Relaxed surfaces of Zr4RhCu (P4/mmm)

Miller indices refer to the conventional cell with roughly a = 3.3 Å, c = 10.9 Å. A slab's termination, or an adsorbate's site, needn't be the most stable one. Unless it was free, the lattice is the bulk crystal's, which may come from another functional.

A (110) slab (4 Cu, 4 Rh and 16 Zr atoms), relaxed in r2SCAN:
24
Lattice="4.6256 0 0 0 10.874 0 0 0 21.9384" pbc="T T F"
Zr 2.313 1.564 7.535
Zr 2.313 9.31 7.535
Rh 0 0 7.638
Zr 0 3.836 7.644
Zr 0 7.038 7.644
Cu 2.313 5.437 7.686
Rh 2.313 0 9.734
Zr 0 1.658 9.782
Zr 2.313 3.701 9.798
Zr 2.313 7.173 9.798
Zr 0 9.216 9.782
Cu 0 5.437 9.859
Zr 0 3.701 12.14
Cu 2.313 5.437 12.08
Zr 0 7.173 12.14
Rh 0 0 12.205
Zr 2.313 1.658 12.157
Zr 2.313 9.216 12.157
Rh 2.313 0 14.3
Zr 2.313 3.836 14.295
Cu 0 5.437 14.253
Zr 2.313 7.038 14.295
Zr 0 1.564 14.404
Zr 0 9.31 14.404

A (110) slab with H added as an adsorbate (8 Cu, 1 H, 8 Rh and 32 Zr atoms), relaxed in r2SCAN with the first 24 atoms held:
49
Lattice="9.2513 0 0 0 10.874 0 0 0 21.9384" pbc="T T F"
Zr 2.313 1.564 6.285
Zr 6.938 1.564 6.285
Zr 2.313 9.31 6.285
Zr 6.938 9.31 6.285
Rh 0 0 6.388
Rh 4.626 0 6.388
Zr 0 3.836 6.394
Zr 4.626 3.836 6.394
Cu 2.313 5.437 6.436
Cu 6.938 5.437 6.436
Zr 0 7.038 6.394
Zr 4.626 7.038 6.394
Rh 2.313 0 8.484
Rh 6.938 0 8.484
Zr 0 1.658 8.532
Zr 4.626 1.658 8.532
Zr 2.313 3.701 8.548
Zr 6.938 3.701 8.548
Zr 2.313 7.173 8.548
Zr 6.938 7.173 8.548
Zr 0 9.216 8.532
Zr 4.626 9.216 8.532
Cu 0 5.437 8.609
Cu 4.626 5.437 8.609
Cu 6.953 5.433 10.817
Rh 0 0.018 10.921
Rh 4.633 0.013 10.938
Zr 2.309 1.656 10.912
Zr 6.952 1.659 10.918
Zr 0.003 3.685 10.902
Zr 4.613 3.699 10.901
Cu 2.304 5.405 10.884
Zr 0.001 7.187 10.871
Zr 4.618 7.175 10.885
Zr 2.312 9.232 10.895
Zr 6.936 9.22 10.901
Cu 0.006 5.476 12.943
Zr 6.926 3.85 13.03
Cu 4.573 5.44 12.991
Zr 6.935 7.037 13.027
Zr 2.304 7.056 13.028
Rh 2.335 10.843 13.021
Rh 6.937 10.868 13.044
Zr 4.632 1.545 13.146
Zr 9.242 9.335 13.136
Zr 2.264 3.755 13.171
Zr 4.635 9.293 13.162
Zr 0.038 1.608 13.254
H 1.131 2.771 14.517

A (110) slab with H added as an adsorbate (8 Cu, 1 H, 8 Rh and 32 Zr atoms), relaxed in r2SCAN with the first 24 atoms held:
49
Lattice="9.2513 0 0 0 10.874 0 0 0 21.9384" pbc="T T F"
Zr 2.313 1.564 6.285
Zr 6.938 1.564 6.285
Zr 2.313 9.31 6.285
Zr 6.938 9.31 6.285
Rh 0 0 6.388
Rh 4.626 0 6.388
Zr 0 3.836 6.394
Zr 4.626 3.836 6.394
Cu 2.313 5.437 6.436
Cu 6.938 5.437 6.436
Zr 0 7.038 6.394
Zr 4.626 7.038 6.394
Rh 2.313 0 8.484
Rh 6.938 0 8.484
Zr 0 1.658 8.532
Zr 4.626 1.658 8.532
Zr 2.313 3.701 8.548
Zr 6.938 3.701 8.548
Zr 2.313 7.173 8.548
Zr 6.938 7.173 8.548
Zr 0 9.216 8.532
Zr 4.626 9.216 8.532
Cu 0 5.437 8.609
Cu 4.626 5.437 8.609
Cu 6.853 5.437 10.787
Rh 4.627 0 10.944
Zr 2.305 1.652 10.898
Zr 6.951 1.664 10.902
Zr 0.01 3.736 10.913
Zr 4.618 3.68 10.884
Cu 2.397 5.437 10.858
Zr 0.01 7.138 10.913
Zr 4.618 7.194 10.884
Zr 2.305 9.222 10.898
Zr 6.951 9.21 10.902
Rh 0 0 10.963
Cu 4.622 5.437 12.927
Rh 2.33 0 13.047
Rh 6.929 0 13.042
Zr 6.976 3.866 13.02
Zr 6.976 7.008 13.02
Zr 4.639 1.565 13.146
Zr 2.28 3.81 13.085
Zr 2.28 7.064 13.085
Zr 4.639 9.309 13.146
Zr 9.245 1.559 13.161
Zr 9.245 9.315 13.161
Cu 0.015 5.437 13.264
H 1.598 5.437 14.127

A (110) slab with H added as an adsorbate (8 Cu, 1 H, 8 Rh and 32 Zr atoms), relaxed in r2SCAN with the first 24 atoms held:
49
Lattice="9.2513 0 0 0 10.874 0 0 0 21.9384" pbc="T T F"
Zr 2.313 1.564 6.285
Zr 6.938 1.564 6.285
Zr 2.313 9.31 6.285
Zr 6.938 9.31 6.285
Rh 0 0 6.388
Rh 4.626 0 6.388
Zr 0 3.836 6.394
Zr 4.626 3.836 6.394
Cu 2.313 5.437 6.436
Cu 6.938 5.437 6.436
Zr 0 7.038 6.394
Zr 4.626 7.038 6.394
Rh 2.313 0 8.484
Rh 6.938 0 8.484
Zr 0 1.658 8.532
Zr 4.626 1.658 8.532
Zr 2.313 3.701 8.548
Zr 6.938 3.701 8.548
Zr 2.313 7.173 8.548
Zr 6.938 7.173 8.548
Zr 0 9.216 8.532
Zr 4.626 9.216 8.532
Cu 0 5.437 8.609
Cu 4.626 5.437 8.609
Zr 0 3.713 10.832
Cu 2.367 5.388 10.821
Cu 6.884 5.388 10.821
Zr 2.303 1.674 10.931
Zr 6.948 1.674 10.931
Zr 4.626 3.711 10.922
Zr 0 7.166 10.855
Zr 4.626 7.173 10.879
Zr 2.323 9.232 10.906
Zr 6.928 9.232 10.906
Rh 0 10.823 10.919
Rh 4.626 0.092 10.963
Zr 2.428 7.01 13.022
Zr 6.823 7.01 13.022
Rh 2.342 10.863 13.048
Rh 6.91 10.863 13.048
Zr 1.972 3.855 13.135
Zr 7.279 3.855 13.135
Cu 4.626 5.181 13.06
Cu 0 5.871 13.103
Zr 0 1.456 13.177
Zr 4.626 1.666 13.182
Zr 0 9.205 13.159
Zr 4.626 9.367 13.155
H 0 3.285 14.158
